Relaxed surfaces of CaN2 (I4/mmm)

Miller indices refer to the conventional cell with roughly a = 3.6 Å, c = 6.0 Å. A slab's termination, or an adsorbate's site, needn't be the most stable one. Unless it was free, the lattice is the bulk crystal's, which may come from another functional.

A (110) slab (10 Ca and 20 N atoms), relaxed in r2SCAN:
30
Lattice="5.096 0 0 0 5.9603 0 0 0 25.2121" pbc="T T F"
N 2.548 0.624 7.488
N 0 2.356 7.488
N 0 3.604 7.488
N 2.548 5.336 7.488
Ca 0 0 7.614
Ca 2.548 2.98 7.614
Ca 2.548 0 10.056
N 0 0.633 10.054
N 2.548 2.347 10.054
Ca 0 2.98 10.056
N 2.548 3.613 10.054
N 0 5.327 10.054
Ca 0 0 12.606
N 2.548 0.629 12.606
N 0 2.351 12.606
Ca 2.548 2.98 12.606
N 0 3.61 12.606
N 2.548 5.331 12.606
Ca 2.548 0 15.156
N 0 0.633 15.158
N 2.548 2.347 15.158
Ca 0 2.98 15.156
N 2.548 3.613 15.158
N 0 5.327 15.158
Ca 0 0 17.598
Ca 2.548 2.98 17.598
N 2.548 0.624 17.724
N 0 2.356 17.724
N 0 3.604 17.724
N 2.548 5.336 17.724

A (001) slab (4 Ca and 8 N atoms), relaxed in r2SCAN:
12
Lattice="3.6034 0 0 0 3.6034 0 0 0 25.2199" pbc="T T F"
N 1.802 1.802 7.524
Ca 0 0 8.21
N 1.802 1.802 8.787
N 0 0 10.463
Ca 1.802 1.802 11.118
N 0 0 11.723
N 1.802 1.802 13.496
Ca 0 0 14.102
N 1.802 1.802 14.757
N 0 0 16.433
Ca 1.802 1.802 17.009
N 0 0 17.696

A (310) slab (18 Ca and 36 N atoms), relaxed in r2SCAN:
54
Lattice="5.9603 0 0 0 11.3951 0 0 0 25.2756" pbc="T T F"
N 0.609 10.38 7.455
N 5.351 10.38 7.455
Ca 2.98 10.477 7.742
N 0.604 6.837 8.541
N 5.357 6.837 8.541
N 2.348 1.194 8.705
N 3.612 1.194 8.705
Ca 0 1.132 8.8
Ca 2.98 6.959 8.87
Ca 0 9.123 9.685
N 2.332 9.14 9.712
N 3.629 9.14 9.712
N 0.62 3.4 9.817
N 5.341 3.4 9.817
Ca 2.98 3.312 9.938
Ca 0 5.67 10.833
N 2.341 5.693 10.846
N 3.619 5.693 10.846
N 0.631 0.001 10.975
N 5.329 0.001 10.975
Ca 2.98 11.373 10.986
N 0.628 7.992 12.035
N 5.332 7.992 12.035
Ca 0 2.26 12.123
N 2.347 2.263 12.102
N 3.613 2.263 12.102
Ca 2.98 8.003 12.063
Ca 2.98 4.578 13.149
N 0.633 4.574 13.171
N 5.328 4.574 13.171
Ca 0 10.229 13.208
N 2.352 10.24 13.237
N 3.608 10.24 13.237
N 2.349 6.836 14.296
N 3.611 6.836 14.296
Ca 0 6.859 14.285
N 0.639 1.143 14.425
N 5.321 1.143 14.425
Ca 2.98 1.167 14.439
Ca 0 3.525 15.334
N 2.36 3.438 15.455
N 3.6 3.438 15.455
N 0.648 9.093 15.56
Ca 2.98 9.109 15.587
N 5.312 9.093 15.56
Ca 0 11.273 16.402
Ca 2.98 5.706 16.472
N 0.632 5.643 16.566
N 5.328 5.643 16.566
N 2.377 0 16.73
N 3.584 0 16.73
Ca 0 7.755 17.53
N 2.371 7.853 17.817
N 3.589 7.853 17.817

A (211) slab (14 Ca and 28 N atoms), relaxed in r2SCAN with the first 18 atoms held:
42
Lattice="6.9649 0 0 -3.2363 7.1429 0 0 0 25.2961" pbc="T T F"
Ca 0 1.818 10.621
Ca -1.618 5.389 10.621
N 2.011 0.768 11.235
N 0.393 4.339 11.235
N 3.089 0.205 11.563
N 1.471 3.777 11.563
Ca 3.482 2.727 12.177
Ca 1.864 6.298 12.177
N 5.494 1.677 12.79
N 3.876 5.248 12.79
N -0.393 1.114 13.119
N -2.011 4.686 13.119
Ca 1.618 0.064 13.733
Ca 0 3.636 13.733
N 2.011 2.586 14.346
N 0.393 6.157 14.346
N 3.089 2.023 14.675
N 1.471 5.595 14.675
Ca 0.176 0.064 7.697
Ca -1.441 3.635 7.697
N 0.414 2.504 8.161
N -1.205 6.076 8.161
N 1.491 1.929 8.471
N -0.128 5.5 8.47
Ca 3.444 0.828 9.111
Ca 1.826 4.4 9.11
N 3.889 3.437 9.595
N 2.272 7.009 9.595
N 4.951 2.881 10.006
N 3.333 6.453 10.007
Ca 5.116 1.018 15.267
Ca 3.498 4.59 15.267
N -1.459 3.497 15.845
N -3.076 7.068 15.846
N -0.416 2.919 16.19
N -2.033 6.49 16.19
Ca 1.524 1.791 16.669
Ca -0.094 5.362 16.669
N 3.518 0.722 17.415
N 1.9 4.293 17.415
N 4.507 0.175 17.689
N 2.888 3.747 17.69

A (310) slab (18 Ca and 36 N atoms), relaxed in r2SCAN:
54
Lattice="5.9603 0 0 0 11.3951 0 0 0 24.1361" pbc="T T F"
N 2.369 0.063 7.459
N 3.591 0.063 7.459
N 0.611 5.761 7.459
N 5.349 5.761 7.459
Ca 0 0.16 7.719
Ca 2.98 5.857 7.719
N 0.629 2.275 8.671
N 5.331 2.275 8.671
N 2.351 7.973 8.671
N 3.609 7.973 8.671
Ca 2.98 2.197 8.788
Ca 0 7.895 8.788
Ca 0 4.513 9.679
N 2.345 4.563 9.738
N 3.615 4.563 9.738
Ca 2.98 10.211 9.679
N 0.635 10.26 9.738
N 5.325 10.26 9.738
N 2.347 1.139 10.938
N 3.613 1.139 10.938
N 0.633 6.836 10.938
N 5.327 6.836 10.938
Ca 0 1.155 10.979
Ca 2.98 6.853 10.979
N 0.628 3.419 12.068
Ca 2.98 3.419 12.068
N 5.332 3.419 12.068
Ca 0 9.116 12.068
N 2.352 9.116 12.068
N 3.608 9.116 12.068
N 0.633 0.001 13.198
N 5.327 0.001 13.198
Ca 0 5.682 13.157
N 2.347 5.699 13.198
N 3.613 5.699 13.198
Ca 2.98 11.379 13.157
N 2.345 2.275 14.398
N 3.615 2.275 14.398
N 0.635 7.972 14.398
N 5.325 7.972 14.398
Ca 0 2.324 14.457
Ca 2.98 8.021 14.457
Ca 2.98 4.64 15.348
Ca 0 10.337 15.348
N 0.629 4.562 15.465
N 5.331 4.562 15.465
N 2.351 10.259 15.465
N 3.609 10.259 15.465
Ca 2.98 0.98 16.417
Ca 0 6.677 16.417
N 0.611 1.076 16.678
N 5.349 1.076 16.678
N 2.369 6.774 16.678
N 3.591 6.774 16.678

A (323) slab (24 Ca and 48 N atoms), relaxed in r2SCAN:
72
Lattice="6.9649 0 0 3.2363 12.4459 0 0 0 25.7338" pbc="T T F"
Ca 1.611 0.239 7.754
N 7.108 2.251 7.785
N 8.628 8.62 7.801
N 2.738 8.839 8.21
N 1.253 2.544 8.294
N 5.322 6.656 8.549
Ca 8.369 11.054 8.509
N 3.596 0.62 8.639
Ca 6.837 4.593 8.593
N 6.303 7.033 9.122
N 4.657 0.899 9.233
Ca 4.832 9.281 9.328
N 3.407 11.498 9.326
Ca 3.213 3.017 9.438
N 1.769 5.2 9.572
N 4.459 11.778 10.005
N 2.815 5.501 10.141
Ca 6.689 1.508 10.243
Ca 8.363 7.672 10.193
N 6.89 9.873 10.215
N 5.263 3.725 10.294
N 7.944 10.204 10.826
N 6.32 4.002 10.948
Ca 6.434 12.363 11.113
Ca 4.816 6.112 11.188
N 3.398 8.319 11.153
N 1.747 2.098 11.304
N 4.483 8.66 11.712
N 2.84 2.416 11.853
Ca 3.003 10.822 11.91
N 5.237 0.526 12.138
Ca 1.343 4.556 12.059
N 6.854 6.772 12.114
N 7.954 7.088 12.65
N 6.313 0.854 12.71
Ca 6.474 9.248 12.813
Ca 4.853 3.015 12.92
N 5.014 11.409 13.023
N 3.373 5.175 13.084
N 4.473 5.491 13.62
N 6.09 11.737 13.596
Ca 3.019 7.707 13.675
Ca 1.359 1.441 13.824
N 8.487 9.847 13.881
N 6.844 3.602 14.022
N 9.58 10.164 14.429
Ca 6.511 6.151 14.546
N 7.929 3.944 14.581
Ca 8.129 12.345 14.621
N 5.007 8.261 14.786
N 3.383 2.059 14.908
N 6.064 8.538 15.44
N 4.437 2.39 15.519
Ca 2.964 4.591 15.541
Ca 4.638 10.755 15.49
N 8.512 6.762 15.592
N 6.868 0.485 15.729
N 2.593 7.063 16.162
Ca 8.114 9.246 16.295
N 0.955 0.765 16.408
Ca 6.495 2.982 16.406
N 6.67 11.364 16.501
N 5.024 5.23 16.612
Ca 4.49 7.67 17.14
N 7.731 11.643 17.095
Ca 2.957 1.209 17.224
N 6.005 5.607 17.184
N 3.109 9.719 17.44
N 1.624 3.424 17.523
N 2.699 3.643 17.933
N 4.219 10.012 17.949
Ca 9.716 12.024 17.98

A (101) slab (8 Ca and 16 N atoms), relaxed in r2SCAN with the first 12 atoms held:
24
Lattice="3.6034 0 0 0 6.9649 0 0 0 26.1387" pbc="T T F"
Ca 1.802 1.618 10.594
Ca 0 5.101 10.594
N 0 0.147 11.81
N 1.802 3.63 11.81
N 0 1.225 12.461
N 1.802 4.707 12.461
Ca 0 3.236 13.677
Ca 1.802 6.719 13.677
N 1.802 1.765 14.893
N 0 5.248 14.893
N 1.802 2.843 15.545
N 0 6.325 15.545
Ca 1.802 3.461 7.773
Ca 0 6.944 7.773
N 0 1.992 8.684
N 1.802 5.474 8.684
N 0 3.074 9.392
N 1.802 6.556 9.392
Ca 0 1.39 16.596
Ca 1.802 4.872 16.596
N 0 3.427 17.91
N 1.802 6.909 17.91
N 1.802 0.951 18.461
N 0 4.433 18.461

A (101) slab (8 Ca and 16 N atoms), relaxed in r2SCAN:
24
Lattice="3.6034 0 0 0 6.9649 0 0 0 28.0063" pbc="T T F"
N 0 3.868 7.733
N 0 4.915 8.242
Ca 1.802 3.548 9.571
Ca 0 6.851 9.648
N 0 1.979 10.471
N 1.802 5.468 10.631
N 0 3.04 11.198
N 1.802 6.58 11.264
Ca 1.802 1.64 12.392
Ca 0 5.045 12.468
N 0 0.131 13.664
N 1.802 3.645 13.709
N 0 1.211 14.294
N 1.802 4.724 14.34
Ca 1.802 6.775 15.536
Ca 0 3.215 15.611
N 0 5.24 16.74
N 1.802 1.815 16.806
N 0 6.352 17.373
N 1.802 2.876 17.533
Ca 0 1.308 18.433
Ca 1.802 4.969 18.356
N 1.802 6.905 19.762
N 1.802 0.987 20.271

A (312) slab (20 Ca and 40 N atoms), relaxed in r2SCAN:
60
Lattice="7.8419 0 0 1.2185 9.2725 0 0 0 27.1777" pbc="T T F"
N 2.767 1.794 7.721
N 1.822 1.168 8.07
N 1.062 4.796 8.663
N 7.975 4.205 9.027
Ca 5.046 9.178 9.027
Ca 1.339 9.17 9.077
N 7.243 8.035 9.582
N 3.342 7.938 9.727
Ca 2.186 2.869 9.986
Ca 6.271 2.938 10.131
N 6.319 7.338 10.053
N 2.362 7.315 10.182
N 4.428 1.781 10.586
N 0.481 1.732 10.744
Ca 8.39 6.109 10.948
Ca 4.541 6.143 11.025
N 3.475 1.066 11.11
N 7.343 1.03 11.175
N 2.785 4.741 11.633
N 6.656 4.8 11.767
Ca 2.909 9.09 12.047
Ca 6.757 9.094 11.979
N 1.823 4.12 12.163
N 5.711 4.089 12.212
N 1.116 7.76 12.844
N 5 7.757 12.877
Ca 3.928 2.773 12.973
Ca 7.878 2.828 13.089
N 4.038 7.048 13.293
N 7.986 7.084 13.269
N 2.12 1.536 13.907
N 6.068 1.572 13.883
Ca 2.229 5.792 14.088
Ca 6.178 5.847 14.204
N 1.149 0.858 14.332
N 5.106 0.863 14.299
N 4.395 4.532 14.966
N 8.284 4.501 15.013
Ca 8.416 8.801 15.129
Ca 4.567 8.798 15.197
N 3.45 3.822 15.41
N 7.321 3.88 15.542
N 2.763 7.589 16.002
N 6.63 7.554 16.068
Ca 1.717 2.511 16.227
Ca 5.565 2.478 16.151
N 1.783 6.887 16.433
N 5.677 6.838 16.594
N 7.745 1.305 16.993
Ca 3.834 5.682 17.048
N 3.787 1.282 17.123
Ca 7.92 5.752 17.191
N 6.765 0.682 17.449
N 2.863 0.585 17.594
Ca 2.144 8.723 18.099
Ca 6.278 8.718 18.15
N 2.13 4.413 18.151
N 1.201 3.822 18.515
N 8.283 7.453 19.107
N 7.338 6.826 19.456

A (312) slab (20 Ca and 40 N atoms), relaxed in r2SCAN:
60
Lattice="7.8419 0 0 1.2185 9.2725 0 0 0 25.049" pbc="T T F"
N 2.727 1.854 7.614
N 6.648 1.854 7.614
N 1.846 1.207 7.982
N 5.767 1.207 7.982
Ca 2.882 6.096 7.958
Ca 6.803 6.096 7.958
N 1.075 4.987 8.617
N 4.996 4.987 8.617
Ca 1.276 9.201 8.961
Ca 5.197 9.201 8.961
N 4.032 4.344 9.095
N 7.953 4.344 9.095
N 3.396 7.95 9.535
N 7.317 7.95 9.535
Ca 2.201 3.099 9.883
Ca 6.122 3.099 9.883
N 2.444 7.301 10.092
N 6.365 7.301 10.092
N 0.463 1.75 10.683
N 4.384 1.75 10.684
Ca 4.558 6.07 10.949
Ca 8.479 6.07 10.949
N 3.434 1.041 11.112
N 7.355 1.041 11.112
N 2.775 4.755 11.786
N 6.696 4.755 11.786
Ca 2.877 9.041 12
Ca 6.798 9.041 12
N 1.811 4.068 12.218
N 5.732 4.068 12.218
N 1.063 7.787 12.831
N 4.984 7.787 12.831
Ca 3.918 2.815 13.049
Ca 7.839 2.815 13.049
N 4.021 7.101 13.263
N 7.942 7.101 13.263
N 2.143 1.542 13.937
N 6.064 1.542 13.937
Ca 2.237 5.785 14.1
Ca 6.158 5.785 14.1
N 1.192 0.833 14.366
N 5.113 0.833 14.365
N 4.352 4.554 14.957
N 8.273 4.554 14.957
Ca 4.594 8.757 15.166
Ca 8.515 8.757 15.166
N 3.399 3.906 15.514
N 7.32 3.906 15.513
N 2.763 7.512 15.954
N 6.684 7.512 15.954
Ca 1.598 2.654 16.088
Ca 5.519 2.654 16.088
N 1.799 6.869 16.432
N 5.72 6.869 16.432
N 3.731 1.376 17.067
N 7.652 1.376 17.067
Ca 3.913 5.76 17.091
Ca 7.834 5.76 17.091
N 2.85 0.73 17.435
N 6.77 0.729 17.435
